Relaxed crystal structures

GaCrO3 (C2/m), relaxed in r2SCAN+U:
{"group": "C2/m", "cell": {"a": 12.286, "b": 3.046, "c": 5.806, "beta": 103.15}, "sites": [["Ga", "4i", 0.0907, 0, 0.8012], ["Cr", "4i", 0.3408, 0, 0.6757], ["O", "4i", 0.1646, 0, 0.1127], ["O", "4i", 0.173, 0, 0.5657], ["O", "4i", 0.4946, 0, 0.2533]]}

Ga2Cr3O8 (P-1), relaxed in r2SCAN+U:
{"group": "P-1", "cell": {"a": 5.023, "b": 5.659, "c": 5.371, "alpha": 107.4, "beta": 118.25, "gamma": 89.96}, "sites": [["Cr", "1a", 0, 0, 0], ["Cr", "2i", 0.7679, 0.3729, 0.5385], ["Ga", "2i", 0.4667, 0.2373, 0.92], ["O", "2i", 0.3169, 0.3117, 0.2415], ["O", "2i", 0.7784, 0.5442, 0.2594], ["O", "2i", 0.259, 0.8193, 0.2354], ["O", "2i", 0.7814, 0.0774, 0.2306]]}

CrO2 (Cmcm), relaxed in r2SCAN+U:
{"group": "Cmcm", "cell": {"a": 5.553, "b": 7.935, "c": 6.07}, "sites": [["Cr", "4a", 0, 0, 0], ["Cr", "4c", 0, 0.3591, 0.25], ["O", "8f", 0, 0.2457, 0.0227], ["O", "8g", 0.2676, 0.4806, 0.25]]}

BiCr2O6 (P-31m), relaxed in r2SCAN+U:
{"group": "P-31m", "cell": {"a": 5.007, "c": 4.779}, "sites": [["Bi", "1a", 0, 0, 0], ["Cr", "2d", "1/3", "2/3", 0.5], ["O", "6k", 0.3763, 0, 0.2834]]}

Ga2Cr3O8 (R-3m), relaxed in r2SCAN+U:
{"group": "R-3m", "cell": {"a": 5.849, "c": 13.703}, "sites": [["Ga", "6c", 0, 0, 0.3837], ["Cr", "9d", 0.5, 0, 0.5], ["O", "6c", 0, 0, 0.2455], ["O", "18h", 0.1602, 0.8398, 0.0925]]}

Ga2Cr3O8 (P1), relaxed in r2SCAN+U:
{"group": "P1", "cell": {"a": 5.009, "b": 5.678, "c": 5.385, "alpha": 107.69, "beta": 118.1, "gamma": 89.79}, "sites": [["Cr", "1a", 0, 0, 0], ["Cr", "1a", 0.7696, 0.3711, 0.5406], ["Cr", "1a", 0.5173, 0.7562, 0.0491], ["Ga", "1a", 0.4696, 0.2379, 0.9258], ["Ga", "1a", 0.2195, 0.6219, 0.4358], ["O", "1a", 0.3183, 0.3108, 0.2413], ["O", "1a", 0.6833, 0.6876, 0.7609], ["O", "1a", 0.7814, 0.546, 0.2645], ["O", "1a", 0.2208, 0.4488, 0.7394], ["O", "1a", 0.2689, 0.8232, 0.232], ["O", "1a", 0.7423, 0.1818, 0.767], ["O", "1a", 0.7823, 0.0761, 0.2306], ["O", "1a", 0.2251, 0.9177, 0.7716]]}
